Relaxed surfaces of Gd (P63/mmc)

Miller indices refer to the conventional cell with roughly a = 3.6 Å, c = 5.8 Å. A slab's termination, or an adsorbate's site, needn't be the most stable one. Unless it was free, the lattice is the bulk crystal's, which may come from another functional.

A (10-11) slab (Gd12, net moment 96.8 μB), relaxed in r2SCAN+rVV10:
12
Lattice="3.6158 0 0 1.8079 6.6481 0 0 0 29.6516" pbc="T T F"
Gd 3.616 2.876 7.738
Gd 1.808 5.905 8.145
Gd 1.808 1.434 10.458
Gd 3.616 4.521 10.884
Gd 1.808 6.585 13.225
Gd 1.808 3.027 13.668
Gd 3.616 5.119 15.984
Gd 3.616 1.561 16.427
Gd 1.808 3.624 18.767
Gd 1.808 0.063 19.194
Gd 3.616 2.24 21.506
Gd 1.808 5.269 21.913

A (0001) slab (Gd6, net moment 48.9 μB), relaxed in r2SCAN+rVV10:
6
Lattice="3.6158 0 0 -1.8079 3.1313 0 0 0 30.0412" pbc="T T F"
Gd 1.808 1.044 7.742
Gd 0 2.088 10.592
Gd 1.808 1.044 13.566
Gd 0 2.088 16.475
Gd 1.808 1.044 19.45
Gd 0 2.088 22.299

A (10-12) slab (Gd14, net moment 113.8 μB), relaxed in r2SCAN+rVV10:
14
Lattice="3.6158 0 0 0 8.5798 0 0 0 28.9355" pbc="T T F"
Gd 1.808 0.144 7.82
Gd 1.808 3.707 8.456
Gd 0 6.491 9.778
Gd 0 1.487 10.535
Gd 1.808 4.24 11.978
Gd 1.808 7.784 12.673
Gd 0 1.959 14.095
Gd 0 5.495 14.841
Gd 1.808 8.25 16.262
Gd 1.808 3.215 16.958
Gd 0 5.967 18.4
Gd 0 0.963 19.158
Gd 1.808 3.747 20.479
Gd 1.808 7.311 21.116

A (30-32) slab (Gd22, net moment 179.8 μB), relaxed in r2SCAN+rVV10:
22
Lattice="3.6158 0 0 0 18.6749 0 0 0 25.2134" pbc="T T F"
Gd 0 3.456 7.814
Gd 1.808 6.411 7.824
Gd 1.808 15.568 8.686
Gd 0 18.614 8.667
Gd 1.808 12.048 9.587
Gd 0 8.936 9.709
Gd 1.808 2.416 10.689
Gd 0 5.515 10.715
Gd 0 14.51 11.566
Gd 1.808 17.636 11.561
Gd 0 11.05 12.518
Gd 1.808 7.9 12.696
Gd 1.808 4.44 13.647
Gd 0 1.313 13.652
Gd 1.808 13.435 14.498
Gd 0 16.533 14.525
Gd 1.808 10.014 15.504
Gd 0 6.901 15.627
Gd 1.808 0.335 16.546
Gd 0 3.381 16.527
Gd 0 12.538 17.389
Gd 1.808 15.493 17.399

A (20-23) slab (Gd18, net moment 147.2 μB), relaxed in r2SCAN+rVV10 with the first 6 atoms held:
18
Lattice="3.6158 0 0 1.8079 15.0272 0 0 0 25.3599" pbc="T T F"
Gd 1.808 5.069 11.356
Gd 1.808 8.663 11.56
Gd 3.616 11.604 12.578
Gd 1.808 0.17 12.782
Gd 3.616 3.112 13.8
Gd 3.616 6.705 14.004
Gd 1.808 0.409 7.856
Gd 1.808 3.995 7.998
Gd 3.616 6.929 8.901
Gd 3.616 10.613 9.139
Gd 1.808 13.514 10.11
Gd 3.616 2.114 10.375
Gd 1.808 9.66 14.985
Gd 1.808 13.288 15.25
Gd 1.808 1.162 16.221
Gd 1.808 4.846 16.459
Gd 3.616 7.78 17.362
Gd 3.616 11.366 17.504

A (30-32) slab (Gd44, net moment 359.6 μB), relaxed in r2SCAN+rVV10:
44
Lattice="3.6158 0 0 0 37.3498 0 0 0 26.1967" pbc="T T F"
Gd 0 3.459 7.882
Gd 1.808 6.41 7.896
Gd 0 18.484 8.743
Gd 1.808 34.262 8.731
Gd 0 37.301 8.731
Gd 1.808 15.525 8.752
Gd 0 27.679 9.602
Gd 1.808 30.739 9.585
Gd 1.808 12.021 9.663
Gd 0 8.927 9.787
Gd 0 24.153 10.497
Gd 1.808 21.033 10.612
Gd 1.808 2.42 10.757
Gd 0 5.515 10.788
Gd 0 14.496 11.627
Gd 1.808 17.608 11.63
Gd 0 33.202 11.612
Gd 1.808 36.317 11.626
Gd 1.808 26.611 12.478
Gd 0 29.741 12.473
Gd 0 11.043 12.603
Gd 1.808 7.898 12.773
Gd 1.808 23.151 13.423
Gd 0 20.006 13.594
Gd 0 1.308 13.723
Gd 1.808 4.438 13.718
Gd 1.808 13.441 14.567
Gd 0 16.553 14.57
Gd 1.808 32.082 14.57
Gd 0 35.196 14.585
Gd 0 25.534 15.409
Gd 1.808 28.629 15.439
Gd 1.808 10.016 15.584
Gd 0 6.896 15.7
Gd 0 22.122 16.41
Gd 1.808 19.028 16.534
Gd 1.808 0.31 16.612
Gd 0 3.37 16.595
Gd 1.808 15.524 17.445
Gd 0 12.565 17.454
Gd 0 31.098 17.465
Gd 1.808 34.137 17.466
Gd 1.808 24.64 18.301
Gd 0 27.59 18.314

A (20-21) slab (Gd14, net moment 114.5 μB), relaxed in r2SCAN+rVV10:
14
Lattice="3.6158 0 0 1.8079 12.1398 0 0 0 24.7082" pbc="T T F"
Gd 1.807 1.024 7.801
Gd 1.806 10.214 8.017
Gd 1.808 6.78 9.17
Gd 3.615 3.699 9.499
Gd 3.616 0.356 10.744
Gd 3.614 9.393 10.957
Gd 3.617 6.017 12.167
Gd 1.807 2.892 12.541
Gd 3.617 11.656 13.751
Gd 1.807 8.553 13.964
Gd 1.809 5.21 15.209
Gd 3.616 2.129 15.539
Gd 1.809 10.834 16.691
Gd 3.617 7.885 16.908

A (10-13) slab (Gd14, net moment 114.5 μB), relaxed in r2SCAN+rVV10:
14
Lattice="3.6158 0 0 1.8079 11.0743 0 0 0 26.7112" pbc="T T F"
Gd 3.616 10.931 7.831
Gd 1.808 3.207 9.122
Gd 1.808 8.366 9.3
Gd 3.616 0.594 10.741
Gd 3.616 5.599 11.005
Gd 3.616 8.946 12.318
Gd 1.808 2.998 12.68
Gd 1.808 6.319 14.031
Gd 3.616 0.371 14.393
Gd 3.616 3.718 15.706
Gd 3.616 8.723 15.97
Gd 1.808 0.951 17.411
Gd 1.808 6.11 17.589
Gd 1.808 9.46 18.88

A (31-40) slab (Gd24, net moment 195.3 μB), relaxed in r2SCAN+rVV10:
24
Lattice="5.8645 0 0 0 13.0368 0 0 0 25.5122" pbc="T T F"
Gd 1.466 10.913 7.848
Gd 4.398 8.691 8.421
Gd 1.466 1.464 8.619
Gd 4.398 12.406 9.116
Gd 1.466 5.112 9.351
Gd 4.398 3.037 9.947
Gd 1.466 8.518 10.421
Gd 4.398 6.47 11.022
Gd 1.466 12.061 11.145
Gd 4.398 10.024 11.732
Gd 1.466 2.574 11.931
Gd 4.398 0.541 12.54
Gd 1.466 5.978 12.972
Gd 4.398 3.944 13.581
Gd 1.466 9.532 13.781
Gd 4.398 7.494 14.368
Gd 1.466 0.048 14.49
Gd 4.398 11.038 15.091
Gd 1.466 3.481 15.566
Gd 4.398 1.407 16.161
Gd 1.466 7.149 16.396
Gd 4.398 5.055 16.893
Gd 1.466 10.864 17.091
Gd 4.398 8.643 17.664

A (10-10) slab (Gd10, net moment 80.8 μB), relaxed in r2SCAN+rVV10:
10
Lattice="3.6158 0 0 0 5.8645 0 0 0 28.9491" pbc="T T F"
Gd 1.808 4.398 7.805
Gd 0 1.466 8.763
Gd 0 4.398 10.833
Gd 1.808 1.466 11.855
Gd 1.808 4.398 13.954
Gd 0 1.466 14.995
Gd 0 4.398 17.094
Gd 1.808 1.466 18.116
Gd 1.808 4.398 20.186
Gd 0 1.466 21.145

A (11-20) slab (Gd14, net moment 111.8 μB), relaxed in r2SCAN+rVV10:
14
Lattice="5.8645 0 0 0 6.2627 0 0 0 26.2273" pbc="T T F"
Gd 1.466 1.956 7.74
Gd 4.398 4.306 7.74
Gd 4.398 1.08 9.534
Gd 1.466 5.182 9.534
Gd 1.466 2.074 11.305
Gd 4.398 4.189 11.305
Gd 4.398 1.061 13.114
Gd 1.466 5.202 13.114
Gd 1.466 2.074 14.922
Gd 4.398 4.189 14.922
Gd 4.398 1.08 16.693
Gd 1.466 5.182 16.693
Gd 1.466 1.956 18.487
Gd 4.398 4.306 18.487
